Relaxed point defects in Cs2SiSb2 (Ibam)

Each is one defect in a periodic cell, named by the atoms that it adds and removes. Nearby atoms may have rearranged, and its site needn't be the most stable one. Unless it was free, the lattice is the bulk crystal's, which may come from another functional.

One Sb vacancy (Cs20Sb19Si10, charge +3), relaxed in r2SCAN+rVV10:
49
Lattice="-3.9547 7.5961 10.52 3.9547 7.5961 -10.52 -11.8641 7.5961 -3.5067" pbc="T T T"
Si -8.134 14.956 -11.979
Sb -9.161 16.739 -10.549
Sb -6.721 13.642 -10.442
Si -7.875 15.292 -8.738
Cs -9.13 9.807 -7.118
Sb -9.121 13.75 -7.051
Sb -5.214 9.081 -7.023
Cs -1.367 9.768 -7.005
Cs -5.218 13.051 -6.979
Sb -6.619 16.715 -7.002
Si -3.974 7.601 -5.259
Si -7.884 15.219 -5.271
Cs -2.799 12.937 -3.638
Cs -1.384 5.491 -3.474
Sb -5.244 6.146 -3.495
Sb -2.705 9.052 -3.488
Cs 1.263 9.704 -3.457
Cs -6.484 9.787 -3.505
Cs -10.578 13.149 -3.538
Sb -6.693 13.697 -3.531
Sb -9.143 16.681 -3.523
Cs -5.268 17.362 -3.497
Cs -9.118 20.571 -3.502
Si -7.891 15.193 -1.766
Si -3.968 7.581 -1.732
Cs -13.101 13.11 -0.064
Cs -2.709 2.081 0
Cs -6.566 5.412 0.029
Sb -2.723 6.087 0.023
Sb -5.204 9.073 0.02
Cs -1.303 9.736 -0.016
Cs -5.238 13.055 0.01
Sb -9.12 13.693 -0.028
Sb -1.019 13.678 -0.007
Sb -6.644 16.663 -0.007
Cs -10.506 17.283 -0.036
Cs -9.151 9.786 0.078
Si -7.911 15.191 1.745
Si -3.931 7.613 1.759
Sb -2.647 9.121 3.475
Cs -6.599 9.764 3.474
Cs -10.516 13.049 3.49
Sb -6.691 13.712 3.51
Sb -5.141 6.152 3.56
Cs -2.853 12.985 3.675
Si -3.895 7.706 5.228
Sb -2.722 6.076 6.942
Sb -5.172 9.15 7.042
Si -4.144 7.377 8.483

One Sb vacancy (Cs20Sb19Si10, charge +1), relaxed in r2SCAN+rVV10:
49
Lattice="-3.9547 7.5961 10.52 3.9547 7.5961 -10.52 -11.8641 7.5961 -3.5067" pbc="T T T"
Si -8.005 15.048 -12.698
Sb -9.037 16.733 -10.879
Sb -6.605 13.801 -10.807
Cs 1.106 9.69 -10.516
Si -7.852 15.279 -9.04
Sb -9.112 13.795 -7.241
Sb -6.635 16.698 -7.181
Cs -5.23 13.082 -7.135
Sb -5.186 9.083 -7.004
Cs -9.141 9.834 -6.981
Cs -1.319 9.756 -7.021
Si -7.891 15.21 -5.421
Si -3.945 7.584 -5.237
Cs 1.328 9.806 -3.652
Cs -10.602 13.088 -3.607
Sb -6.704 13.696 -3.626
Sb -9.159 16.654 -3.64
Cs -5.26 17.307 -3.559
Cs -1.329 5.427 -3.509
Sb -5.206 6.116 -3.459
Cs -6.435 9.768 -3.465
Cs -2.65 13.036 -3.499
Cs -9.152 20.51 -3.489
Sb -2.669 9.021 -3.45
Si -7.939 15.189 -1.847
Si -3.932 7.549 -1.664
Sb -9.235 13.765 -0.071
Sb -6.715 16.657 -0.059
Cs -10.546 17.408 -0.051
Cs -9.134 9.812 -0.027
Cs -5.462 12.955 -0.028
Sb -1.631 13.46 0.009
Cs -6.575 5.427 0.064
Sb -2.717 6.066 0.13
Sb -5.182 9.018 0.11
Cs -1.293 9.64 0.064
Cs -13.167 13.052 0.157
Si -7.945 15.191 1.722
Si -3.92 7.588 1.913
Cs -10.528 13.055 3.521
Cs -2.682 13.086 3.495
Sb -6.676 13.722 3.488
Cs -6.543 9.761 3.641
Sb -5.135 6.165 3.74
Sb -2.683 9.099 3.675
Sb -14.5 13.805 3.818
Si -3.883 7.667 5.533
Sb -5.08 9.113 7.374
Si -4.05 7.446 9.208

One Sb vacancy (Cs20Sb19Si10, charge -1), relaxed in r2SCAN+rVV10:
49
Lattice="-3.9547 7.5961 10.52 3.9547 7.5961 -10.52 -11.8641 7.5961 -3.5067" pbc="T T T"
Si -7.704 15.292 -12.31
Sb -9.215 16.608 -10.47
Sb -6.682 13.641 -10.413
Si -7.941 15.162 -8.736
Cs -9.294 9.738 -7.077
Sb -5.223 9.057 -7.019
Cs -1.283 9.731 -7.023
Cs -5.291 13.029 -6.975
Sb -6.67 16.642 -6.966
Cs -10.526 17.383 -6.996
Sb -9.226 13.726 -6.936
Si -3.966 7.58 -5.275
Si -7.93 15.188 -5.218
Cs -1.344 5.413 -3.572
Sb -5.249 6.118 -3.53
Sb -2.702 9.059 -3.53
Cs -6.555 9.767 -3.522
Cs -10.587 13.084 -3.466
Cs -2.557 13.054 -3.481
Sb -6.682 13.687 -3.472
Sb -9.148 16.707 -3.469
Cs -5.238 17.312 -3.471
Cs -9.329 20.813 -3.494
Si -3.955 7.575 -1.784
Si -7.907 15.195 -1.73
Cs -2.421 2.124 0.002
Cs -6.624 5.415 -0.038
Sb -2.694 6.102 -0.035
Sb -5.222 9.056 -0.049
Cs -1.337 9.819 -0.016
Cs -5.197 13.059 0.017
Sb -9.16 13.695 0.002
Sb -1.186 13.789 -0.006
Sb -6.634 16.654 0.02
Cs -10.553 17.342 0
Cs -9.283 9.684 0.064
Si -3.977 7.57 1.713
Si -7.914 15.177 1.754
Sb -5.271 6.119 3.442
Cs -1.395 5.396 3.527
Sb -2.721 9.035 3.456
Cs -6.601 9.741 3.491
Cs -10.594 13.015 3.496
Cs -2.567 13.026 3.47
Sb -6.669 13.698 3.499
Si -3.989 7.575 5.235
Sb -2.712 6.097 6.94
Sb -5.254 9.042 6.961
Si -3.755 7.735 8.818

One Sb vacancy (Cs20Sb19Si10, charge +2, atomic moments summing to 0.4 μB), relaxed in r2SCAN+rVV10:
49
Lattice="-3.9547 7.5961 10.52 3.9547 7.5961 -10.52 -11.8641 7.5961 -3.5067" pbc="T T T"
Si -7.845 15.237 -12.173
Sb -6.73 13.669 -10.477
Sb -9.209 16.681 -10.509
Si -7.918 15.233 -8.745
Cs -9.172 9.789 -7.115
Sb -5.22 9.07 -7.009
Cs -1.344 9.764 -6.997
Cs -5.273 13.047 -7.023
Sb -9.163 13.734 -7
Sb -6.65 16.679 -6.996
Si -3.972 7.593 -5.251
Si -7.9 15.207 -5.244
Cs -2.832 12.902 -3.697
Cs -1.361 5.47 -3.507
Sb -5.247 6.134 -3.493
Sb -2.696 9.041 -3.488
Cs 1.288 9.704 -3.461
Cs -6.511 9.784 -3.494
Cs -10.577 13.155 -3.49
Sb -6.679 13.701 -3.504
Sb -9.13 16.707 -3.498
Cs -5.267 17.356 -3.489
Cs -9.181 20.632 -3.442
Si -3.967 7.578 -1.738
Si -7.884 15.204 -1.745
Cs -13.135 13.052 -0.056
Cs -2.634 2.093 0.036
Cs -6.594 5.424 0.027
Sb -2.715 6.093 0.013
Sb -5.199 9.081 0.009
Cs -1.299 9.757 -0.029
Cs -5.216 13.059 0.02
Sb -9.124 13.711 -0.002
Sb -6.621 16.664 0.012
Cs -10.492 17.314 -0.023
Cs -9.197 9.763 0.097
Sb -1.096 13.708 0.052
Si -3.932 7.615 1.749
Si -7.896 15.193 1.762
Sb -5.175 6.168 3.538
Sb -2.65 9.112 3.474
Cs -6.602 9.776 3.461
Cs -10.518 13.022 3.503
Sb -6.672 13.714 3.525
Cs -2.713 13.063 3.556
Si -3.893 7.677 5.221
Sb -2.703 6.058 6.941
Sb -5.189 9.085 7.045
Si -4.227 7.256 8.48

One Si vacancy (Cs20Sb20Si9, charge -4), relaxed in r2SCAN+rVV10:
49
Lattice="-3.9547 7.5961 10.52 3.9547 7.5961 -10.52 -11.8641 7.5961 -3.5067" pbc="T T T"
Sb -6.499 13.541 -10.085
Sb -9.35 16.89 -10.085
Si -7.908 15.238 -8.708
Cs -9.225 9.929 -7.358
Cs 1.675 5.681 -7.286
Sb -5.191 9.031 -6.982
Cs -1.237 9.686 -6.974
Sb -9.222 13.834 -6.89
Sb -6.589 16.658 -6.862
Cs -5.29 13.018 -6.724
Cs -10.553 17.526 -6.658
Si -3.955 7.522 -5.26
Si -7.912 15.234 -5.147
Sb -10.423 9.295 -3.949
Cs -2.622 13.011 -3.797
Cs -1.225 5.402 -3.555
Sb -5.215 6.032 -3.526
Sb -2.718 9.029 -3.539
Cs -6.67 9.686 -3.544
Cs -10.522 13.032 -3.483
Sb -6.683 13.704 -3.387
Cs -5.214 17.292 -3.353
Sb -9.123 16.723 -3.339
Cs -9.586 20.864 -3.232
Si -3.972 7.541 -1.809
Si -7.898 15.181 -1.638
Sb -1.416 13.538 -0.435
Cs -9.604 9.568 -0.255
Sb -2.711 6.065 -0.07
Sb -5.264 9.035 -0.111
Cs -1.347 9.768 -0.064
Cs -6.675 5.406 -0.014
Cs -5.188 13.002 0.017
Sb -9.153 13.662 0.071
Sb -6.594 16.624 0.108
Cs -10.51 17.362 0.065
Cs -2.257 1.973 0.256
Si -3.965 7.588 1.635
Si -7.892 15.137 1.809
Sb -2.751 9.128 3.344
Sb -5.178 6.109 3.384
Cs -6.657 9.695 3.354
Cs -1.345 5.444 3.485
Sb -6.648 13.629 3.528
Cs -10.647 13 3.556
Si -3.961 7.64 5.152
Sb -2.643 6.242 6.89
Sb -5.282 9.065 6.869
Si -3.958 7.639 8.709

One Si vacancy (Cs20Sb20Si9, charge -3, atomic moments summing to 0.4 μB), relaxed in r2SCAN+rVV10:
49
Lattice="-3.9547 7.5961 10.52 3.9547 7.5961 -10.52 -11.8641 7.5961 -3.5067" pbc="T T T"
Sb -6.561 13.579 -10.165
Sb -9.281 16.868 -10.171
Si -7.914 15.24 -8.707
Cs -9.246 9.923 -7.304
Sb -5.191 9.033 -6.99
Cs -1.239 9.687 -6.967
Sb -9.24 13.844 -6.902
Sb -6.588 16.644 -6.881
Cs -5.289 13.013 -6.777
Cs -10.53 17.518 -6.723
Si -3.955 7.53 -5.261
Si -7.911 15.228 -5.154
Sb -10.491 9.263 -3.853
Cs -2.627 13.009 -3.746
Cs -6.667 9.686 -3.551
Cs -1.253 5.4 -3.539
Sb -5.219 6.043 -3.528
Sb -2.72 9.032 -3.532
Cs -10.542 13.053 -3.475
Sb -6.68 13.694 -3.409
Sb -9.119 16.722 -3.359
Cs -5.221 17.294 -3.371
Cs -9.486 20.841 -3.284
Si -3.976 7.542 -1.802
Si -7.892 15.178 -1.655
Sb -1.348 13.568 -0.354
Cs -9.5 9.596 -0.204
Sb -2.723 6.067 -0.057
Sb -5.262 9.033 -0.097
Cs -1.336 9.748 -0.057
Cs -6.676 5.407 -0.006
Cs -5.188 13.002 0.007
Sb -9.141 13.663 0.06
Sb -6.597 16.623 0.095
Cs -10.522 17.344 0.058
Cs -2.359 1.996 0.199
Si -3.971 7.586 1.654
Si -7.888 15.138 1.803
Cs -2.383 13.251 3.288
Sb -5.185 6.104 3.408
Sb -2.755 9.13 3.366
Cs -6.647 9.697 3.37
Cs -1.326 5.465 3.476
Cs -10.62 12.999 3.54
Sb -6.645 13.638 3.528
Si -3.961 7.635 5.161
Sb -2.626 6.248 6.902
Sb -5.279 9.054 6.889
Si -3.952 7.638 8.71

One interstitial Sb atom (Cs20Sb21Si10, charge +1), relaxed in r2SCAN+rVV10:
51
Lattice="-3.9547 7.5961 10.52 3.9547 7.5961 -10.52 -11.8641 7.5961 -3.5067" pbc="T T T"
Si -7.94 15.196 -12.274
Sb -6.524 13.873 -10.53
Si -7.901 15.178 -8.773
Cs -10.438 17.528 -7.092
Sb -5.625 8.759 -6.973
Sb 2.497 8.854 -7.001
Cs -1.455 9.678 -7.007
Cs -5.357 12.817 -6.989
Sb -9.268 13.871 -7.013
Sb -6.45 16.454 -7.033
Cs -9.275 10.168 -6.624
Si -4.054 7.485 -5.258
Si -7.87 15.2 -5.261
Cs -1.336 5.453 -3.602
Sb -2.753 9.06 -3.591
Cs -10.592 13.227 -3.587
Sb -9.057 16.837 -3.622
Cs -2.565 13.089 -3.517
Cs -5.182 17.318 -3.479
Sb -5.221 6.092 -3.399
Sb -10.716 9.24 -3.395
Sb -6.701 13.746 -3.428
Cs -6.61 9.751 -3.349
Si -3.945 7.624 -1.754
Si -7.994 15.333 -1.769
Cs -10.471 17.774 -0.374
Cs -1.273 9.741 -0.164
Sb -2.678 6.07 -0.12
Sb -1.193 13.74 -0.081
Cs -2.726 2.112 -0.029
Cs -5.344 13.081 0.011
Sb -9.554 13.992 -0.05
Cs -6.568 5.45 0.076
Sb -5.133 9.057 0.088
Cs -9.335 9.946 0.07
Sb -6.753 16.688 0.076
Si -3.84 7.463 1.74
Sb -11.896 15.136 1.729
Si -8.083 15.17 1.76
Cs -1.378 4.951 3.061
Sb -6.757 13.652 3.446
Sb -2.286 8.757 3.465
Cs -6.46 9.674 3.49
Cs -2.54 12.812 3.478
Sb -14.185 13.982 3.546
Sb -5.098 6.047 3.56
Cs -10.487 12.567 3.915
Si -3.794 7.573 5.252
Sb -5.111 9.1 6.932
Cs -13.128 13.234 7.082
Si -3.867 7.738 8.776

One interstitial Sb atom (Cs20Sb21Si10, charge -1), loosely relaxed in r2SCAN+rVV10:
51
Lattice="-3.9547 7.5961 10.52 3.9547 7.5961 -10.52 -11.8641 7.5961 -3.5067" pbc="T T T"
Si -8.295 15.235 -12
Sb -6.827 13.729 -10.436
Si -8.075 15.16 -8.632
Sb -5.248 9.079 -7.02
Cs -1.479 9.776 -7.038
Cs -5.34 13.043 -6.959
Sb -9.183 13.65 -6.854
Sb -6.75 16.685 -6.947
Sb 2.072 8.762 -6.672
Si -3.99 7.59 -5.277
Si -7.931 15.191 -5.173
Sb -9.934 9.122 -4.211
Cs -5.305 17.383 -3.572
Cs -1.291 5.451 -3.508
Sb -5.236 6.116 -3.537
Sb -2.699 9.059 -3.536
Cs -6.455 9.864 -3.496
Cs -2.611 13.03 -3.54
Cs -10.494 13.101 -3.514
Sb -6.589 13.782 -3.436
Sb -9.176 16.681 -3.43
Cs -9.334 20.672 -3.439
Cs 1.241 9.748 -3.3
Sb -11.545 9.97 -2.101
Si -3.967 7.587 -1.804
Si -7.914 15.193 -1.692
Cs -2.916 2.157 -0.377
Cs -6.672 5.476 -0.081
Sb -2.727 6.072 -0.088
Sb -5.177 9.094 -0.051
Cs -1.349 9.778 -0.037
Cs -5.229 13.102 0.043
Sb -9.143 13.659 0.031
Sb -1.239 13.893 -0.036
Sb -6.716 16.711 0.04
Cs -10.543 17.304 -0.038
Cs -9.033 9.597 0.333
Si -3.992 7.518 1.652
Si -7.951 15.184 1.765
Cs -13.088 17.426 2.97
Cs -1.384 5.201 3.446
Sb -5.292 6.097 3.417
Sb -2.648 8.903 3.358
Cs -6.577 9.723 3.473
Cs -10.671 13.098 3.516
Sb -6.739 13.669 3.507
Cs -2.761 12.818 3.601
Si -3.973 7.54 5.159
Sb -2.736 6.097 6.935
Sb -5.23 9.071 6.854
Si -3.849 7.713 8.665

One interstitial Sb atom (Cs20Sb21Si10, charge +2, atomic moments summing to 0.4 μB), relaxed in r2SCAN+rVV10:
51
Lattice="-3.9547 7.5961 10.52 3.9547 7.5961 -10.52 -11.8641 7.5961 -3.5067" pbc="T T T"
Si -7.919 15.158 -12.281
Cs 1.226 9.671 -10.55
Sb -6.534 13.825 -10.525
Si -7.894 15.174 -8.772
Cs -10.462 17.495 -7.099
Sb 2.526 8.839 -7.018
Sb -5.489 8.902 -7.001
Cs -1.393 9.676 -7.014
Cs -5.337 12.909 -6.974
Sb -9.26 13.868 -7.011
Sb -6.523 16.535 -7.018
Cs -9.285 10.172 -6.605
Si -4.048 7.546 -5.261
Si -7.895 15.22 -5.249
Cs -1.326 5.48 -3.624
Sb -2.776 9.109 -3.584
Cs -10.578 13.202 -3.588
Sb -9.087 16.806 -3.564
Cs -2.632 13.091 -3.524
Cs -5.221 17.358 -3.473
Sb -5.234 6.143 -3.418
Sb -10.699 9.222 -3.385
Sb -6.707 13.749 -3.433
Cs -6.641 9.764 -3.343
Si -3.937 7.652 -1.753
Si -7.984 15.295 -1.751
Sb -2.664 6.054 -0.158
Cs -10.398 17.709 -0.2
Cs -1.207 9.727 -0.145
Sb -1.159 13.717 -0.114
Cs -5.314 13.06 0.017
Sb -9.471 13.903 -0.032
Cs -6.576 5.453 0.054
Sb -5.052 9.084 0.139
Cs -9.286 9.88 0.082
Sb -6.719 16.662 0.069
Si -3.792 7.424 1.724
Sb -12.172 15.068 1.665
Si -8.045 15.17 1.757
Cs -1.352 4.891 2.966
Sb -5.083 6.039 3.535
Sb -2.357 8.834 3.522
Cs -6.532 9.661 3.505
Cs -2.555 12.848 3.467
Sb -6.755 13.677 3.473
Sb -14.274 13.906 3.513
Cs -10.458 12.693 3.795
Si -3.88 7.568 5.265
Sb -5.125 9.108 6.951
Cs -13.118 13.183 7.077
Si -3.859 7.754 8.786

One interstitial Cs atom (Cs21Sb20Si10, charge +1), relaxed in r2SCAN+rVV10:
51
Lattice="-3.9547 7.5961 10.52 3.9547 7.5961 -10.52 -11.8641 7.5961 -3.5067" pbc="T T T"
Si -7.938 15.17 -12.274
Sb -6.605 13.78 -10.528
Sb -9.224 16.586 -10.518
Si -7.909 15.184 -8.772
Sb -5.131 9.106 -6.996
Cs -1.306 9.761 -6.993
Cs -5.296 13.009 -7.012
Sb -9.213 13.781 -7.015
Sb -6.595 16.589 -7.028
Cs -10.528 17.363 -7.011
Cs -9.559 10.079 -6.742
Si -7.88 15.173 -5.27
Si -3.918 7.597 -5.245
Cs -1.333 5.443 -3.51
Sb -5.193 6.134 -3.486
Sb -10.681 9.101 -3.474
Sb -2.686 9.084 -3.499
Cs -6.612 9.733 -3.503
Cs -2.687 13.012 -3.519
Cs -10.58 13.132 -3.475
Sb -6.666 13.675 -3.515
Sb -9.086 16.702 -3.55
Cs -5.229 17.303 -3.486
Si -3.955 7.626 -1.757
Si -7.863 15.194 -1.78
Cs -10.188 17.668 -0.274
Cs -2.666 2.111 -0.034
Cs -6.575 5.438 -0.004
Sb -2.714 6.132 -0.029
Sb -5.224 9.086 -0.015
Cs -1.29 9.731 -0.012
Cs -9.242 9.769 -0.012
Cs -5.221 13.006 0.006
Sb -9.078 13.674 -0.032
Sb -1.235 13.674 -0.006
Sb -6.581 16.619 0.002
Si -3.991 7.597 1.728
Cs -11.863 15.21 1.75
Si -7.883 15.182 1.753
Cs -1.654 5.109 3.26
Sb -5.28 6.154 3.496
Sb -2.778 9.108 3.474
Cs -6.599 9.761 3.475
Cs -2.614 13.006 3.497
Sb -6.582 13.749 3.509
Cs -10.218 12.703 3.748
Si -3.979 7.591 5.249
Sb -2.77 6.085 7.027
Sb -5.267 9.036 7.002
Cs -13.148 13.13 6.975
Si -3.99 7.598 8.778

One interstitial Si atom (Cs20Sb20Si11, charge +2), loosely relaxed in r2SCAN+rVV10:
51
Lattice="-3.9547 7.5961 10.52 3.9547 7.5961 -10.52 -11.8641 7.5961 -3.5067" pbc="T T T"
Si -7.886 15.167 -12.299
Sb -6.501 13.881 -10.505
Si -7.907 15.195 -8.769
Sb -5.768 8.833 -7.113
Cs -10.455 17.544 -7.117
Sb 2.539 8.858 -7.05
Cs -1.411 9.669 -7.043
Sb -9.318 13.896 -7.03
Sb -6.506 16.492 -6.99
Cs -5.4 12.85 -6.937
Cs -9.354 10.185 -6.727
Si -4.211 7.517 -5.283
Si -7.932 15.193 -5.244
Cs -1.358 5.49 -3.667
Sb -2.906 9.123 -3.671
Cs -10.616 13.158 -3.605
Sb -9.126 16.797 -3.585
Cs -2.58 13.089 -3.538
Cs -5.231 17.306 -3.457
Sb -5.254 6.096 -3.377
Sb -10.649 9.193 -3.426
Sb -6.78 13.721 -3.399
Cs -6.697 9.742 -3.318
Si -3.945 7.657 -1.757
Si -8.085 15.286 -1.748
Cs -1.197 9.73 -0.175
Cs -10.39 17.765 -0.233
Cs -2.691 2.08 -0.059
Sb -2.648 6.069 -0.147
Sb -1.118 13.705 -0.129
Cs -5.337 13.074 0.022
Sb -9.682 13.957 0.009
Cs -6.551 5.482 0.134
Cs -9.315 9.938 0.101
Sb -6.791 16.644 0.06
Sb -4.981 9.116 0.167
Si -11.915 15.067 1.742
Si -8.144 15.172 1.729
Si -3.682 7.489 1.757
Cs -1.377 4.975 3.139
Cs -2.499 12.818 3.433
Cs -6.496 9.666 3.53
Sb -6.864 13.699 3.456
Sb -14.037 13.962 3.478
Sb -4.984 6.094 3.55
Sb -2.098 8.799 3.618
Cs -10.474 12.609 3.821
Si -3.721 7.577 5.277
Sb -5.059 9.065 6.941
Cs -13.103 13.152 7.094
Si -3.777 7.698 8.755

One interstitial Si atom (Cs20Sb20Si11, charge +1, atomic moments summing to 0.4 μB), relaxed in r2SCAN+rVV10:
51
Lattice="-3.9547 7.5961 10.52 3.9547 7.5961 -10.52 -11.8641 7.5961 -3.5067" pbc="T T T"
Si -7.904 15.183 -12.287
Sb -6.502 13.883 -10.511
Si -7.908 15.191 -8.772
Sb -5.793 8.759 -7.058
Cs -10.443 17.561 -7.109
Sb 2.516 8.863 -7.03
Cs -1.442 9.667 -7.033
Sb -9.312 13.893 -7.029
Sb -6.484 16.476 -7.006
Cs -5.397 12.817 -6.947
Cs -9.321 10.172 -6.722
Si -4.157 7.528 -5.285
Si -7.915 15.194 -5.251
Cs -1.364 5.488 -3.649
Sb -2.846 9.109 -3.631
Cs -10.607 13.171 -3.586
Sb -9.107 16.795 -3.587
Cs -2.56 13.091 -3.531
Cs -5.227 17.31 -3.456
Sb -5.24 6.104 -3.392
Sb -10.659 9.192 -3.42
Sb -6.75 13.728 -3.418
Cs -6.663 9.732 -3.341
Si -3.946 7.648 -1.754
Si -8.064 15.278 -1.737
Cs -10.426 17.768 -0.255
Cs -1.226 9.719 -0.162
Cs -2.684 2.095 -0.059
Sb -2.661 6.075 -0.133
Sb -1.145 13.72 -0.104
Cs -5.356 13.08 0.021
Sb -9.716 14.011 0.006
Cs -6.544 5.481 0.123
Sb -5.044 9.103 0.131
Cs -9.33 9.962 0.088
Sb -6.78 16.646 0.074
Si -11.916 15.12 1.736
Si -8.162 15.174 1.749
Si -3.732 7.5 1.764
Cs -1.374 4.976 3.128
Cs -2.502 12.796 3.439
Sb -6.833 13.685 3.445
Cs -6.466 9.661 3.517
Sb -14.01 14.004 3.484
Sb -5.021 6.081 3.562
Sb -2.092 8.747 3.557
Cs -10.477 12.605 3.834
Si -3.704 7.575 5.258
Sb -5.068 9.062 6.926
Cs -13.114 13.17 7.081
Si -3.79 7.691 8.744

Sb in place of one Cs atom (Cs19Sb21Si10, charge -2), relaxed in r2SCAN+rVV10:
50
Lattice="-3.9547 7.5961 10.52 3.9547 7.5961 -10.52 -11.8641 7.5961 -3.5067" pbc="T T T"
Si -7.892 15.162 -12.264
Sb -6.652 13.639 -10.53
Sb -9.134 16.625 -10.48
Si -7.829 15.147 -8.735
Sb -5.197 9.039 -7.088
Cs -1.247 9.714 -6.977
Cs -9.254 9.809 -6.961
Cs -5.21 12.958 -7.028
Sb -9.088 13.682 -6.973
Sb -6.506 16.61 -7.026
Cs -10.583 17.207 -6.905
Si -3.994 7.598 -5.27
Si -7.758 15.086 -5.261
Sb -11.358 14.633 -3.56
Sb -5.256 6.099 -3.533
Sb -10.628 9.066 -3.504
Sb -2.846 9.133 -3.516
Cs -6.694 9.79 -3.548
Cs -2.541 13.03 -3.503
Sb -6.396 13.691 -3.506
Sb -9.171 16.426 -3.493
Cs -5.255 17.352 -3.486
Cs -9.28 20.553 -3.519
Cs -1.136 5.572 -3.291
Si -4.085 7.605 -1.766
Si -7.749 15.061 -1.74
Cs -12.907 13.091 -0.357
Cs -9.294 9.76 -0.092
Cs -10.584 17.11 -0.117
Cs -2.526 2.224 0.005
Cs -6.686 5.352 0.006
Sb -2.874 6.088 -0.048
Sb -5.405 9.004 0.011
Cs -1.671 9.901 -0.025
Sb -9.004 13.612 -0.006
Sb -1.255 13.719 0.001
Sb -6.504 16.595 0.017
Cs -5.192 12.946 0.061
Si -4.017 7.582 1.737
Si -7.805 15.135 1.742
Cs -10.523 12.999 3.423
Sb -5.145 6.052 3.505
Sb -2.714 9.059 3.503
Cs -6.556 9.724 3.542
Cs -2.608 13.016 3.585
Sb -6.606 13.697 3.584
Si -3.925 7.563 5.257
Sb -2.639 6.097 6.993
Sb -5.18 9.064 7.01
Si -3.919 7.577 8.761

Sb in place of one Cs atom (Cs19Sb21Si10, charge -1, atomic moments summing to 0.4 μB), relaxed in r2SCAN+rVV10:
50
Lattice="-3.9547 7.5961 10.52 3.9547 7.5961 -10.52 -11.8641 7.5961 -3.5067" pbc="T T T"
Si -7.875 15.157 -12.276
Sb -6.605 13.666 -10.529
Sb -9.133 16.621 -10.506
Si -7.846 15.148 -8.757
Sb -5.189 9.047 -7.038
Cs -1.261 9.727 -7.036
Cs -5.22 12.998 -7.024
Sb -9.099 13.641 -7.042
Sb -6.621 16.627 -6.983
Cs -9.255 9.775 -6.929
Si -3.943 7.602 -5.256
Si -7.884 15.066 -5.268
Cs -1.164 5.479 -3.459
Sb -5.172 6.108 -3.487
Sb -10.593 9.028 -3.517
Sb -2.745 9.142 -3.529
Cs 1.281 9.591 -3.483
Cs -6.655 9.773 -3.54
Cs -2.603 13.046 -3.525
Sb -6.554 13.687 -3.5
Sb -11.5 14.216 -3.544
Sb -9.376 16.347 -3.506
Cs -5.28 17.308 -3.495
Cs -9.261 20.514 -3.511
Si -3.963 7.664 -1.771
Si -7.879 15.069 -1.738
Cs -9.275 9.776 -0.094
Cs -12.984 13.056 -0.1
Cs -2.478 2.278 -0.002
Cs -6.578 5.429 -0.008
Sb -2.621 6.212 -0.022
Sb -5.278 9.062 0.001
Cs -1.445 9.877 -0.01
Cs -5.218 13.014 0.032
Sb -9.058 13.631 0.049
Sb -1.275 13.734 -0.003
Sb -6.615 16.646 -0.037
Cs -10.578 17.166 -0.029
Si -7.837 15.171 1.75
Si -3.933 7.654 1.757
Sb -5.13 6.089 3.462
Sb -2.697 9.097 3.538
Cs -6.592 9.734 3.528
Cs -10.526 13.021 3.507
Cs -2.596 13.031 3.522
Sb -6.605 13.721 3.547
Si -3.918 7.556 5.254
Sb -2.666 6.066 6.995
Sb -5.194 9.031 6.997
Si -3.923 7.558 8.756

Cs in place of one Sb atom (Cs21Sb19Si10, charge +2), loosely relaxed in r2SCAN+rVV10:
50
Lattice="-3.9547 7.5961 10.52 3.9547 7.5961 -10.52 -11.8641 7.5961 -3.5067" pbc="T T T"
Si -7.515 15.236 -12.125
Sb -9.069 16.627 -10.541
Cs 1.053 9.656 -10.409
Sb -6.683 13.563 -10.327
Si -7.93 15.151 -8.689
Sb -5.185 9.056 -6.983
Cs -5.291 13.035 -6.953
Sb -6.648 16.64 -6.97
Cs -10.518 17.377 -7.045
Cs -1.305 9.726 -6.944
Sb -9.25 13.758 -6.897
Si -3.941 7.548 -5.249
Si -7.914 15.223 -5.207
Cs -10.853 10.006 -3.936
Cs -2.864 12.86 -3.731
Cs -1.348 5.397 -3.556
Sb -5.231 6.093 -3.5
Sb -2.641 8.975 -3.482
Cs -6.402 9.747 -3.474
Sb -6.804 13.63 -3.47
Sb -8.988 16.856 -3.472
Cs -5.206 17.301 -3.512
Cs -10.752 13.735 -3.411
Cs -9.23 20.675 -3.4
Si -3.942 7.522 -1.748
Si -7.896 15.221 -1.723
Cs -1.316 9.853 -0.062
Cs -6.627 5.43 0.032
Sb -2.747 6.005 0.003
Sb -5.154 9.044 -0.006
Cs -13.131 12.978 -0.023
Cs -5.225 13.043 0.021
Sb -9.139 13.698 -0.007
Sb -6.693 16.684 0.047
Cs -10.454 17.32 -0.048
Sb -1.153 13.868 0.073
Cs -9.096 9.714 0.24
Si -3.919 7.557 1.735
Si -7.91 15.165 1.777
Cs -12.97 17.461 3.094
Sb -2.624 9.079 3.408
Sb -14.398 13.761 3.446
Sb -5.149 6.134 3.544
Cs -6.548 9.754 3.47
Cs -10.482 12.984 3.529
Cs -2.617 13.081 3.514
Sb -6.64 13.687 3.509
Si -3.836 7.655 5.197
Sb -5.197 9.024 7.005
Si -4.293 7.141 8.424
